Relaxed point defects in Ba5Sn4O13 (I4/mmm)

Each is one defect in a periodic cell, named by the atoms that it adds and removes. Nearby atoms may have rearranged, and its site needn't be the most stable one. Unless it was free, the lattice is the bulk crystal's, which may come from another functional.

One O vacancy (Ba25O64Sn20, charge +2), loosely relaxed in r2SCAN:
109
Lattice="8.2803 -4.1401 0 4.1401 8.2803 0 2.0701 -2.0701 19.0466" pbc="T T T"
Ba 6.158 -2.01 -0.001
O 4.175 0.002 -0.001
O 8.278 0.038 -0.001
Ba 10.289 2.018 0
Ba 2.13 2.124 -0.001
Ba 6.209 2.071 -0.001
O 4.141 4.103 0
O 8.242 4.139 -0.001
Ba 6.261 6.148 0.001
O 8.284 -2.13 1.902
O 2.009 -0.002 1.906
O 10.41 4.144 1.904
O 4.136 6.273 1.904
O 4.139 -2.069 2.057
Sn 4.133 0.004 2.063
O 6.214 -0.008 2.076
Sn 8.276 -0.005 2.063
O 10.349 0 2.057
O 4.129 2.066 2.077
O 8.288 2.076 2.076
Sn 4.142 4.147 2.063
Sn 8.286 4.139 2.063
O 6.205 4.15 2.077
Sn 8.28 -4.139 2.237
Ba 6.177 -2.042 4.147
O 8.29 -0.07 4.108
O 4.072 -0.011 4.108
Ba 10.321 2.039 4.148
Ba 2.097 2.101 4.148
Ba 6.21 2.072 4.107
O 4.126 4.211 4.108
O 8.349 4.152 4.108
Ba 6.241 6.182 4.148
O 8.278 -4.139 4.202
O 6.2 -0.001 6.129
O 4.137 2.08 6.124
O 8.283 2.06 6.128
O 6.219 4.14 6.127
O 4.142 -2.069 6.154
O 8.272 -2.072 6.195
O 2.065 0.009 6.188
Sn 4.129 0.009 6.204
Sn 8.273 -0.008 6.205
O 10.349 -0.002 6.157
Sn 4.144 4.148 6.205
Sn 8.29 4.133 6.205
O 10.354 4.135 6.191
O 4.141 6.212 6.192
Sn 8.28 -4.14 6.271
Ba 6.192 -2.059 8.146
Ba 10.356 -2.062 8.145
Ba 6.214 2.068 8.129
Ba 10.339 2.056 8.147
Ba 6.223 6.207 8.128
O 8.273 -4.138 8.305
O 4.156 0.021 8.252
O 8.266 0.012 8.256
O 4.153 4.121 8.253
O 8.266 4.124 8.253
O 6.214 6.208 10.741
O 6.223 -2.054 10.793
O 10.335 -2.05 10.793
O 6.222 2.058 10.79
O 10.333 2.054 10.794
Ba 8.269 -4.135 10.919
Ba 4.147 0.013 10.899
Ba 8.277 0.004 10.917
Ba 4.13 4.133 10.904
Ba 8.295 4.131 10.899
Sn 6.198 -2.062 12.841
Sn 10.345 -2.077 12.842
Sn 6.215 2.08 12.841
Sn 10.36 2.062 12.842
O 6.216 4.143 12.85
Sn 6.209 6.211 12.775
O 10.347 -4.141 12.856
O 4.135 -2.065 12.855
O 8.269 -2.069 12.919
O 6.206 0.011 12.917
O 10.351 -0.009 12.922
O 4.14 2.072 12.888
O 8.289 2.073 12.918
O 12.424 2.063 12.856
O 10.347 4.14 12.892
O 6.21 6.209 14.843
Ba 8.25 -4.111 14.897
O 6.14 -2.081 14.938
O 10.362 -2.138 14.938
Ba 4.167 0.032 14.896
Ba 8.278 -0.001 14.938
Ba 12.393 -0.03 14.895
O 6.197 2.141 14.938
O 10.419 2.083 14.938
Ba 8.31 4.113 14.897
Sn 6.208 6.21 16.808
Sn 6.203 -2.067 16.983
O 8.284 -2.079 16.969
Sn 10.347 -2.076 16.983
O 6.2 -0.005 16.969
O 10.36 0.005 16.969
O 4.139 2.071 16.989
Sn 6.213 2.076 16.983
O 8.275 2.08 16.968
Sn 10.355 2.067 16.983
O 10.35 4.14 16.988
O 10.353 -4.201 17.139
O 4.078 -2.072 17.143
O 12.48 2.073 17.142
O 6.206 4.201 17.143

One O vacancy (Ba25O64Sn20, charge +1, atomic moments summing to 0.7 μB), loosely relaxed in r2SCAN:
109
Lattice="8.2803 -4.1401 0 4.1401 8.2803 0 2.0701 -2.0701 19.0466" pbc="T T T"
Ba 6.157 -2.017 -0.001
O 4.179 0.01 0
O 8.273 0.042 -0.001
Ba 10.298 2.018 0
Ba 2.121 2.124 -0.001
Ba 6.209 2.071 -0.001
O 4.146 4.099 0
O 8.239 4.132 -0.001
Ba 6.262 6.158 0
O 2.052 0.002 1.949
O 10.366 4.14 1.947
O 8.279 -2.085 1.952
O 4.139 6.226 1.954
Sn 8.278 -4.139 2.128
O 4.139 -2.07 2.062
Sn 4.144 0.002 2.065
O 6.213 -0.002 2.083
Sn 8.277 0.005 2.066
O 10.349 0 2.064
O 4.135 2.067 2.085
O 8.282 2.073 2.085
Sn 4.14 4.135 2.066
O 6.206 4.142 2.084
Sn 8.275 4.139 2.065
O 8.278 -4.139 4.136
Ba 6.196 -2.057 4.13
O 4.096 -0.012 4.12
O 8.291 -0.042 4.12
Ba 2.08 2.084 4.129
Ba 6.21 2.071 4.117
Ba 10.338 2.058 4.128
O 4.126 4.183 4.12
O 8.323 4.153 4.119
Ba 6.221 6.199 4.13
O 6.204 -0.002 6.145
O 4.135 2.076 6.144
O 8.283 2.066 6.146
O 6.214 4.143 6.145
Sn 8.279 -4.139 6.22
O 4.14 -2.069 6.167
O 8.276 -2.072 6.181
O 2.064 0.005 6.177
Sn 4.133 0.006 6.2
Sn 8.276 -0.004 6.201
O 10.348 0.001 6.168
Sn 4.14 4.145 6.2
Sn 8.286 4.137 6.2
O 10.353 4.138 6.177
O 4.14 6.214 6.18
Ba 6.202 -2.065 8.13
Ba 10.352 -2.066 8.131
Ba 6.212 2.069 8.122
Ba 10.345 2.066 8.132
Ba 6.215 6.21 8.125
O 8.277 -4.139 8.274
O 4.145 0.014 8.255
O 8.269 0.005 8.257
O 4.149 4.134 8.255
O 8.274 4.13 8.255
O 6.215 -2.059 10.791
O 10.339 -2.062 10.791
O 6.218 2.065 10.788
O 10.345 2.058 10.791
O 6.211 6.209 10.772
Ba 8.275 -4.139 10.921
Ba 4.141 0.004 10.914
Ba 8.279 0.004 10.923
Ba 4.136 4.137 10.916
Ba 8.285 4.136 10.915
Sn 6.203 -2.066 12.846
Sn 10.348 -2.074 12.845
Sn 6.213 2.076 12.845
Sn 10.356 2.066 12.846
Sn 6.21 6.21 12.826
O 10.348 -4.143 12.867
O 4.136 -2.067 12.868
O 8.274 -2.071 12.901
O 6.206 0.006 12.899
O 10.353 -0.005 12.902
O 4.14 2.071 12.877
O 8.285 2.073 12.9
O 12.424 2.066 12.868
O 6.213 4.144 12.864
O 10.349 4.14 12.879
Ba 8.267 -4.128 14.916
O 6.166 -2.082 14.927
O 10.363 -2.112 14.926
Ba 4.151 0.014 14.917
Ba 8.279 0 14.929
Ba 12.408 -0.012 14.917
O 6.197 2.114 14.926
O 10.393 2.083 14.926
Ba 8.293 4.128 14.916
O 6.21 6.21 14.909
Sn 6.21 6.21 16.918
Sn 6.214 -2.068 16.981
O 8.283 -2.071 16.962
Sn 10.349 -2.064 16.98
O 6.206 -0.002 16.961
O 10.354 0.004 16.961
O 4.14 2.071 16.982
Sn 6.211 2.066 16.98
O 8.276 2.073 16.962
Sn 10.345 2.069 16.98
O 10.35 4.141 16.983
O 10.35 -4.155 17.091
O 4.122 -2.069 17.098
O 12.437 2.07 17.097
O 6.209 4.156 17.094

One Ba vacancy (Ba24O65Sn20, charge -2), loosely relaxed in r2SCAN:
109
Lattice="8.2803 -4.1401 0 4.1401 8.2803 0 2.0701 -2.0701 19.0466" pbc="T T T"
O 4.138 4.139 0
Sn 8.279 -4.141 2.048
O 4.14 -2.071 2.059
O 8.28 -2.07 2.061
O 2.071 0 2.062
Sn 4.143 -0.002 2.057
O 6.212 0.001 2.056
Sn 8.28 0 2.057
O 10.35 -0.001 2.06
O 4.142 2.067 2.057
O 8.278 2.071 2.055
Sn 4.14 4.137 2.059
O 6.209 4.138 2.056
Sn 8.279 4.14 2.056
O 10.349 4.139 2.061
O 4.14 6.208 2.061
O 8.28 -4.14 4.103
Ba 6.207 -2.066 4.12
O 4.159 -0.003 4.12
O 8.282 0.018 4.119
Ba 2.076 2.072 4.119
Ba 6.211 2.07 4.125
Ba 10.345 2.067 4.12
O 4.139 4.122 4.12
O 8.262 4.14 4.119
Ba 6.213 6.204 4.121
O 8.282 -2.06 6.118
O 2.081 -0.001 6.119
O 10.34 4.14 6.119
O 4.139 6.2 6.119
Sn 8.28 -4.139 6.164
O 4.142 -2.07 6.181
Sn 4.144 -0.003 6.21
O 6.21 0 6.175
Sn 8.285 0.002 6.209
O 10.351 0 6.182
O 4.14 2.071 6.173
O 8.281 2.068 6.174
Sn 4.136 4.138 6.21
O 6.212 4.14 6.174
Sn 8.279 4.142 6.209
Ba 6.21 2.072 8.147
O 8.281 -4.14 8.169
Ba 6.272 -2.137 8.197
Ba 10.288 -2.131 8.201
Ba 10.414 2.129 8.2
Ba 6.15 6.273 8.197
O 4.119 0.011 8.259
O 8.266 -0.025 8.257
O 8.304 4.128 8.258
O 4.153 4.164 8.258
O 6.067 -1.95 10.771
O 10.471 -1.927 10.773
O 10.234 1.923 10.772
O 6.21 2.066 10.776
O 6.356 6.085 10.771
Ba 4.098 -0.004 10.932
Ba 8.289 -0.04 10.93
Ba 8.322 4.14 10.93
Ba 4.136 4.177 10.932
Sn 6.23 -2.101 12.793
Sn 10.327 -2.092 12.794
Sn 6.211 2.067 12.837
Sn 10.378 2.081 12.794
Sn 6.196 6.231 12.793
O 4.143 -2.073 12.933
O 8.276 -2.001 12.923
O 2.144 0.002 12.925
O 6.199 0 12.896
O 10.351 -0.005 12.937
O 12.429 1.995 12.925
O 4.146 2.081 12.898
O 8.277 2.053 12.896
O 6.226 4.133 12.897
O 10.279 4.129 12.924
Ba 8.282 -4.143 14.83
O 6.225 -2.074 14.915
O 10.35 -2.086 14.916
Ba 4.146 -0.013 14.89
Ba 8.292 0.003 14.892
Ba 12.409 -0.006 14.89
O 6.212 2.069 14.931
O 10.35 2.082 14.916
Ba 8.277 4.15 14.891
O 6.2 6.209 14.915
O 10.349 -4.144 17.004
O 4.14 -2.07 16.998
Sn 6.216 -2.071 16.958
O 8.284 -2.073 17.005
Sn 10.351 -2.075 16.958
O 6.215 -0.001 17.012
O 10.351 -0.001 16.998
O 4.141 2.065 17.01
Sn 6.211 2.069 16.969
O 8.281 2.074 17.013
Sn 10.351 2.074 16.959
O 12.418 2.071 17.004
O 6.206 4.14 17.013
O 10.352 4.142 17.005
Sn 6.206 6.21 16.956
Ba 8.28 -4.14 19.017
O 2.071 -2.069 19.04
O 6.21 -2.074 19.043
O 10.351 -2.07 19.043
Ba 4.141 -0.002 19.022
Ba 8.282 -0.002 19.021
Ba 12.418 -0.002 19.022
O 10.352 2.069 19.042
Ba 8.282 4.141 19.023

One Ba vacancy (Ba24O65Sn20, charge -1, atomic moments summing to 0.8 μB), loosely relaxed in r2SCAN:
109
Lattice="8.2803 -4.1401 0 4.1401 8.2803 0 2.0701 -2.0701 19.0466" pbc="T T T"
Sn 8.28 -4.14 2.051
O 4.14 -2.072 2.055
O 8.279 -2.069 2.057
O 2.071 0 2.057
Sn 4.142 -0.002 2.06
O 6.211 -0.001 2.05
Sn 8.279 0.001 2.061
O 10.349 -0.002 2.056
O 4.141 2.066 2.052
O 8.28 2.071 2.053
Sn 4.14 4.136 2.06
O 6.209 4.139 2.051
Sn 8.279 4.139 2.059
O 10.349 4.139 2.056
O 4.14 6.208 2.057
O 8.28 -4.139 4.103
Ba 6.206 -2.067 4.118
O 4.161 -0.002 4.121
O 8.28 0.017 4.121
Ba 2.076 2.073 4.117
Ba 6.211 2.07 4.116
Ba 10.346 2.066 4.118
O 4.14 4.12 4.12
O 8.263 4.139 4.12
Ba 6.213 6.204 4.118
O 8.28 -2.06 6.124
O 2.08 0 6.12
O 10.341 4.139 6.124
O 4.14 6.2 6.122
Sn 8.28 -4.139 6.16
O 4.141 -2.071 6.184
Sn 4.144 -0.003 6.208
O 6.21 0.001 6.178
Sn 8.284 0.001 6.208
O 10.35 -0.002 6.183
O 4.141 2.071 6.177
O 8.28 2.068 6.178
Sn 4.135 4.138 6.207
O 6.211 4.138 6.178
Sn 8.278 4.142 6.207
Ba 6.211 2.066 8.142
O 8.283 -4.14 8.17
Ba 6.259 -2.13 8.177
Ba 10.291 -2.121 8.179
Ba 10.412 2.116 8.176
Ba 6.158 6.276 8.176
O 4.112 0.014 8.26
O 8.269 -0.025 8.26
O 8.307 4.125 8.259
O 4.155 4.164 8.259
O 6.049 -1.956 10.787
O 10.468 -1.911 10.79
O 10.236 1.907 10.788
O 6.209 2.069 10.784
O 6.377 6.089 10.788
Ba 4.108 0.016 10.911
Ba 8.268 -0.035 10.913
Ba 8.318 4.118 10.914
Ba 4.15 4.172 10.914
Sn 6.24 -2.101 12.805
Sn 10.329 -2.097 12.811
Sn 6.212 2.067 12.842
Sn 10.378 2.087 12.81
Sn 6.186 6.233 12.808
O 4.143 -2.073 12.928
O 8.281 -2.003 12.922
O 2.151 0.001 12.924
O 6.194 -0.002 12.894
O 10.352 -0.004 12.93
O 8.281 2.049 12.894
O 12.425 1.998 12.921
O 4.143 2.086 12.896
O 6.228 4.136 12.894
O 10.274 4.131 12.924
Ba 8.282 -4.143 14.849
O 6.214 -2.074 14.912
O 10.346 -2.074 14.916
Ba 4.149 0.006 14.911
Ba 8.282 0.009 14.907
Ba 12.42 -0.009 14.909
O 6.212 2.069 14.929
O 10.355 2.071 14.916
Ba 8.273 4.13 14.911
O 6.21 6.21 14.912
O 10.348 -4.142 16.992
O 4.141 -2.071 16.985
Sn 6.214 -2.071 16.966
O 8.281 -2.073 16.991
Sn 10.351 -2.073 16.967
O 6.215 -0.002 17.004
O 10.35 -0.001 16.988
O 4.139 2.067 17
Sn 6.211 2.07 16.974
O 8.282 2.072 17.003
Sn 10.351 2.073 16.967
O 12.42 2.071 16.991
O 6.207 4.142 17.005
O 10.353 4.141 16.991
Sn 6.207 6.211 16.964
Ba 8.28 -4.141 19.029
O 2.073 -2.067 19.038
O 6.209 -2.077 19.04
O 10.348 -2.068 19.04
Ba 4.141 0.002 19.035
Ba 8.28 0.001 19.037
Ba 12.42 -0.002 19.035
O 6.208 2.069 19.043
O 10.355 2.069 19.04
Ba 8.28 4.137 19.036

One Sn vacancy (Ba25O65Sn19, charge -4), loosely relaxed in r2SCAN:
109
Lattice="8.2803 -4.1401 0 4.1401 8.2803 0 2.0701 -2.0701 19.0466" pbc="T T T"
Ba 6.21 2.07 -0.001
Ba 6.35 -2.222 0.163
Ba 1.919 1.93 0.163
Ba 10.503 2.211 0.162
Ba 6.07 6.362 0.163
O 4.14 -2.071 2.062
O 8.255 -1.908 2.062
O 2.236 0.026 2.062
Sn 4.193 -0.01 2.071
O 6.198 0.047 2.062
O 10.352 -0.001 2.063
Sn 8.291 0.051 2.071
O 4.192 2.083 2.063
O 8.229 2.055 2.062
Sn 4.132 4.087 2.07
O 6.224 4.092 2.062
Sn 8.228 4.148 2.072
O 10.186 4.112 2.063
O 4.167 6.045 2.063
Ba 6.357 -2.229 3.969
Ba 1.912 1.923 3.97
Ba 10.508 2.215 3.972
Ba 6.065 6.369 3.971
Ba 6.212 2.07 4.124
O 4.181 0.017 4.175
O 8.264 0.039 4.175
O 4.158 4.102 4.175
O 8.239 4.122 4.176
O 8.281 -4.141 4.341
Sn 4.16 -0.014 6.205
Sn 8.294 0.015 6.206
Sn 4.127 4.124 6.205
Sn 8.264 4.151 6.205
Sn 8.282 -4.14 6.301
O 4.141 -2.072 6.25
O 8.283 -2.042 6.297
O 2.101 -0.004 6.296
O 6.224 0.013 6.255
O 10.351 -0.002 6.251
O 4.156 2.058 6.254
O 8.267 2.081 6.256
O 6.198 4.124 6.258
O 10.322 4.142 6.296
O 4.138 6.181 6.298
Ba 6.2 -2.052 8.108
Ba 10.369 -2.068 8.108
Ba 6.212 2.064 8.118
Ba 10.334 2.062 8.109
Ba 6.219 6.199 8.107
O 8.277 -4.139 8.349
O 4.175 -0.009 8.307
O 8.294 0.029 8.307
O 4.131 4.106 8.306
O 8.248 4.149 8.307
O 6.209 -2.073 10.785
O 10.354 -2.076 10.785
O 6.208 2.075 10.787
O 10.355 2.074 10.785
O 6.21 6.209 10.783
Ba 8.282 -4.14 10.928
Ba 4.141 0 10.908
Ba 8.281 0 10.911
Ba 4.137 4.142 10.913
Ba 8.284 4.139 10.913
O 10.353 -4.142 12.848
O 4.138 -2.071 12.843
Sn 6.21 -2.07 12.844
O 8.283 -2.07 12.833
Sn 10.354 -2.069 12.844
O 6.209 -0.002 12.831
O 10.352 0.002 12.83
O 4.141 2.07 12.835
Sn 6.209 2.07 12.844
O 8.279 2.07 12.831
Sn 10.35 2.07 12.845
O 12.423 2.072 12.848
O 6.21 4.142 12.844
O 10.351 4.141 12.838
Sn 6.211 6.209 12.838
O 6.229 -2.076 14.881
O 10.357 -2.051 14.881
O 6.205 2.053 14.881
O 10.331 2.075 14.881
O 6.213 6.209 14.877
Ba 8.277 -4.129 14.972
Ba 4.152 0.004 14.97
Ba 8.28 0 14.959
Ba 12.41 -0.003 14.969
Ba 8.286 4.13 14.969
O 10.353 -4.111 16.871
O 4.17 -2.071 16.873
O 8.289 -2.055 16.891
O 6.227 -0.008 16.89
O 10.335 0.009 16.891
O 4.141 2.071 16.893
O 8.273 2.056 16.891
O 12.392 2.071 16.872
O 6.211 4.111 16.872
O 10.352 4.14 16.893
Sn 6.212 6.21 16.921
Sn 6.225 -2.08 16.986
Sn 10.362 -2.055 16.985
Sn 6.201 2.055 16.985
Sn 10.336 2.081 16.986
O 6.211 6.211 18.866
O 6.257 -2.053 19.002
O 10.335 -2.026 19.001
O 6.227 2.024 19.001
O 10.304 2.053 19.002

One Sn vacancy (Ba25O65Sn19, charge -3, atomic moments summing to 0.9 μB), loosely relaxed in r2SCAN:
109
Lattice="8.2803 -4.1401 0 4.1401 8.2803 0 2.0701 -2.0701 19.0466" pbc="T T T"
Ba 6.331 -2.204 0.118
Ba 1.936 1.922 0.122
Ba 10.484 2.22 0.122
Ba 6.09 6.343 0.12
O 4.14 -2.07 2.062
O 8.316 -1.904 2.061
O 2.222 0.004 2.061
Sn 4.194 -0.019 2.069
O 6.207 0.018 2.061
O 10.352 -0.001 2.063
Sn 8.28 0.075 2.069
O 4.181 2.063 2.061
O 8.24 2.076 2.061
Sn 4.144 4.065 2.069
O 6.215 4.121 2.062
O 10.198 4.135 2.061
Sn 8.226 4.158 2.07
O 4.104 6.043 2.06
Ba 6.334 -2.208 4.011
Ba 1.931 1.915 4.004
Ba 10.489 2.223 4.004
Ba 6.087 6.347 4.01
Ba 6.21 2.07 4.14
O 4.18 0.013 4.165
O 8.265 0.036 4.159
O 4.155 4.105 4.159
O 8.241 4.127 4.166
O 8.28 -4.141 4.328
O 4.142 -2.071 6.226
Sn 4.16 -0.012 6.201
O 6.226 0.01 6.234
Sn 8.295 0.015 6.199
O 10.351 -0.001 6.225
O 4.154 2.058 6.234
O 8.266 2.081 6.236
Sn 4.126 4.123 6.199
O 6.196 4.128 6.233
Sn 8.262 4.151 6.203
Sn 8.281 -4.14 6.297
O 8.285 -2.044 6.272
O 2.099 -0.007 6.277
O 10.323 4.144 6.276
O 4.137 6.183 6.271
Ba 6.203 -2.056 8.115
Ba 10.371 -2.063 8.114
Ba 6.207 2.074 8.122
Ba 10.334 2.063 8.114
Ba 6.219 6.187 8.112
O 8.283 -4.141 8.337
O 4.175 -0.015 8.293
O 8.294 0.03 8.292
O 4.123 4.112 8.291
O 8.249 4.151 8.293
O 6.209 -2.071 10.786
O 10.355 -2.075 10.785
O 6.21 2.071 10.788
O 10.354 2.073 10.786
O 6.208 6.211 10.781
Ba 8.279 -4.136 10.932
Ba 4.141 0.002 10.915
Ba 8.283 -0.004 10.915
Ba 4.14 4.138 10.912
Ba 8.283 4.141 10.913
Sn 6.211 -2.069 12.846
O 8.283 -2.07 12.843
Sn 10.354 -2.07 12.845
O 6.209 -0.002 12.841
O 10.353 0.002 12.84
O 4.141 2.071 12.846
Sn 6.209 2.071 12.846
O 8.279 2.07 12.84
Sn 10.35 2.07 12.847
O 10.35 4.14 12.848
Sn 6.211 6.209 12.837
O 10.353 -4.142 12.856
O 4.139 -2.071 12.852
O 12.423 2.071 12.856
O 6.21 4.142 12.852
O 6.23 -2.075 14.891
O 10.357 -2.052 14.891
Ba 8.281 -0.001 14.948
O 6.206 2.053 14.891
O 10.331 2.074 14.891
O 6.213 6.209 14.884
Ba 8.277 -4.129 14.961
Ba 4.153 0.005 14.961
Ba 12.41 -0.005 14.961
Ba 8.286 4.129 14.959
O 10.353 -4.113 16.896
O 4.169 -2.073 16.894
O 8.291 -2.058 16.918
O 6.227 -0.009 16.914
O 10.336 0.008 16.915
O 4.141 2.07 16.919
O 8.271 2.057 16.917
O 12.394 2.073 16.893
O 6.21 4.112 16.897
O 10.351 4.14 16.921
Sn 6.212 6.209 16.917
Sn 6.226 -2.081 16.984
Sn 10.364 -2.055 16.985
Sn 6.199 2.054 16.985
Sn 10.336 2.081 16.985
O 6.211 6.21 18.871
O 6.253 -2.057 19.01
O 10.338 -2.031 19.014
Ba 8.281 -0.001 19.026
O 6.225 2.03 19.015
O 10.308 2.057 19.011

One interstitial O atom (Ba25O66Sn20, charge -2), relaxed in r2SCAN:
111
Lattice="8.2803 -4.1401 0 4.1401 8.2803 0 2.0701 -2.0701 19.0466" pbc="T T T"
Sn 8.279 -4.139 2.047
O 4.141 -2.07 2.027
O 8.274 -2.068 2.036
O 2.065 0.007 2.003
Sn 4.137 0.001 2.044
O 6.211 0 2.043
Sn 8.282 0 2.047
O 10.35 0.001 2.011
O 4.143 2.071 2.023
O 8.275 2.068 2.02
Sn 4.136 4.14 2.046
O 6.209 4.141 2.043
Sn 8.284 4.139 2.042
O 10.354 4.132 2.004
O 4.145 6.21 2.031
O 8.28 -4.14 4.095
Ba 6.206 -2.075 4.1
O 4.081 0.004 4.082
O 8.331 0.009 4.097
Ba 2.066 2.07 4.125
Ba 6.21 2.071 4.091
Ba 10.355 2.07 4.123
O 4.09 4.133 4.095
O 8.338 4.135 4.081
Ba 6.214 6.217 4.099
O 6.176 0.002 5.97
O 6.246 4.14 5.969
O 4.14 -2.069 6.135
O 8.287 -2.077 6.114
O 2.069 -0.044 6.113
O 4.131 2.072 6.13
O 8.29 2.07 6.13
O 10.352 4.185 6.112
O 4.135 6.219 6.113
Sn 8.281 -4.139 6.196
Sn 4.133 0.006 6.179
Sn 8.255 -0.004 6.18
O 10.352 0.001 6.195
Sn 4.169 4.146 6.178
Sn 8.288 4.136 6.177
Ba 6.197 -2.08 8.111
Ba 6.211 2.071 8.101
Ba 6.224 6.222 8.111
O 8.281 -4.14 8.246
Ba 10.348 -2.015 8.202
O 4.192 -0.009 8.233
O 7.91 -0.037 8.159
Ba 10.354 2.018 8.201
O 4.511 4.18 8.159
O 8.229 4.151 8.232
O 10.349 0.001 9.511
O 6.2 -2.122 10.795
Ba 8.333 0.006 10.825
O 6.208 2.071 10.783
Ba 4.085 4.137 10.826
O 6.218 6.263 10.794
Ba 8.281 -4.139 10.926
O 10.388 -2.435 10.866
Ba 4.15 -0.012 10.914
O 10.313 2.439 10.866
Ba 8.268 4.153 10.915
Sn 6.214 -2.061 12.848
Sn 10.356 -2.096 12.845
O 10.35 0.001 12.828
Sn 6.208 2.071 12.832
Sn 10.343 2.099 12.846
Sn 6.205 6.203 12.848
O 4.14 -2.07 12.887
O 8.281 -2.062 12.898
O 6.166 0.002 12.916
O 4.147 2.074 12.915
O 8.271 2.067 12.914
O 12.419 2.065 12.9
O 6.253 4.14 12.916
O 10.35 -4.173 13.056
O 10.35 4.175 13.056
Ba 8.28 -4.139 14.931
O 6.209 -2.009 14.939
O 10.344 -2.015 14.924
Ba 4.144 -0.004 14.925
Ba 8.28 0.004 14.899
Ba 12.42 -0.003 14.899
O 10.354 2.017 14.924
O 6.21 2.071 14.927
Ba 8.275 4.146 14.925
O 6.213 6.152 14.939
O 10.351 -4.139 16.973
O 4.141 -2.07 17.002
Sn 6.213 -2.064 16.973
O 8.283 -2.073 16.99
Sn 10.351 -2.065 16.969
O 6.216 0.006 17.016
O 10.351 0.001 17.015
O 4.139 2.067 16.988
Sn 6.211 2.07 16.97
O 8.282 2.073 16.986
Sn 10.348 2.067 16.969
O 12.416 2.075 16.992
O 6.204 4.135 17.014
O 10.349 4.14 16.975
Sn 6.208 6.205 16.973
O 10.346 -6.2 19.029
Ba 8.282 -4.141 19.032
O 6.222 -2.079 19.031
O 10.345 -2.084 19.031
Ba 4.137 0.001 19.034
Ba 8.28 0.001 19.031
Ba 12.422 -0.001 19.032
O 6.216 2.073 19.033
O 10.339 2.081 19.03
Ba 8.28 4.141 19.033

One interstitial O atom (Ba25O66Sn20, charge -1, atomic moments summing to 0.9 μB), relaxed in r2SCAN:
111
Lattice="8.2803 -4.1401 0 4.1401 8.2803 0 2.0701 -2.0701 19.0466" pbc="T T T"
Sn 8.269 -4.14 2.046
O 4.134 -2.07 2.041
O 8.268 -2.069 2.047
O 2.058 0.002 2.021
Sn 4.13 0 2.045
O 6.202 0.004 2.049
O 10.341 0 2.031
O 4.13 2.07 2.033
O 8.271 2.069 2.033
Sn 4.129 4.14 2.047
O 6.2 4.139 2.041
Sn 8.272 4.139 2.045
O 10.341 4.135 2.033
O 4.132 6.21 2.039
Sn 8.272 0.001 2.053
O 8.271 -4.143 4.1
Ba 6.196 -2.069 4.098
O 4.095 0.005 4.093
O 8.294 0.008 4.11
Ba 2.053 2.07 4.105
Ba 6.196 2.071 4.098
Ba 10.334 2.07 4.107
O 4.106 4.136 4.105
O 8.274 4.135 4.097
Ba 6.196 6.21 4.095
O 6.174 0.001 6.048
O 4.119 -2.07 6.141
O 8.275 -2.075 6.137
O 2.053 -0.048 6.121
O 4.108 2.069 6.149
O 8.267 2.078 6.147
O 12.386 2.072 6.141
O 6.196 4.144 6.094
O 10.332 4.184 6.113
Sn 8.263 -4.141 6.179
Sn 4.123 -0.002 6.174
Sn 8.254 0 6.195
O 10.33 0.002 6.179
Sn 4.117 4.141 6.185
Sn 8.26 4.145 6.179
Ba 6.191 -2.053 8.112
Ba 10.327 -2.142 8.141
Ba 6.197 2.061 8.109
Ba 10.326 2.144 8.141
Ba 6.202 6.206 8.112
O 8.258 -4.144 8.238
O 4.146 -0.013 8.234
O 8 -0.011 8.209
O 4.342 4.152 8.218
O 8.236 4.158 8.239
O 10.589 0.001 9.324
O 10.34 -2.342 10.839
O 6.229 -2.102 10.785
Ba 8.392 0.006 10.835
O 6.24 2.079 10.785
O 10.295 2.333 10.842
O 6.223 6.24 10.795
Ba 8.28 -4.145 10.932
Ba 4.151 -0.002 10.917
Ba 4.198 4.137 10.921
Ba 8.297 4.154 10.926
Sn 6.231 -2.059 12.844
Sn 10.365 -2.092 12.844
O 10.377 -0.001 12.796
Sn 6.234 2.063 12.841
Sn 10.358 2.093 12.848
O 4.157 -2.056 12.875
O 8.294 -2.054 12.893
O 6.222 0.002 12.862
O 4.162 2.068 12.885
O 8.291 2.055 12.911
O 12.434 2.064 12.886
O 6.269 4.14 12.913
Sn 6.226 6.212 12.855
O 10.365 -4.163 13.004
O 10.365 4.169 13.001
Ba 8.288 -4.138 14.932
O 6.212 -2.013 14.928
O 10.361 -2.018 14.917
Ba 4.153 -0.001 14.928
Ba 8.29 0.001 14.911
Ba 12.43 -0.003 14.916
O 10.368 2.02 14.918
O 6.21 2.057 14.923
Ba 8.288 4.147 14.928
O 6.223 6.17 14.932
O 10.357 -4.138 16.965
O 4.144 -2.07 16.995
Sn 6.215 -2.065 16.971
O 8.286 -2.074 16.98
Sn 10.354 -2.066 16.971
O 6.219 0.004 17.008
O 10.354 0.001 17.008
O 4.142 2.069 16.986
Sn 6.214 2.069 16.972
O 8.284 2.074 16.977
Sn 10.352 2.068 16.969
O 12.421 2.074 16.985
O 6.206 4.137 16.998
O 10.353 4.141 16.964
Sn 6.212 6.207 16.972
O 10.34 -6.2 19.031
Ba 8.278 -4.14 19.031
O 6.219 -2.081 19.032
O 10.342 -2.084 19.035
Ba 4.135 0.001 19.033
Ba 8.278 0 19.033
Ba 12.417 -0.001 19.033
O 6.211 2.075 19.034
O 10.341 2.083 19.031
Ba 8.277 4.141 19.032
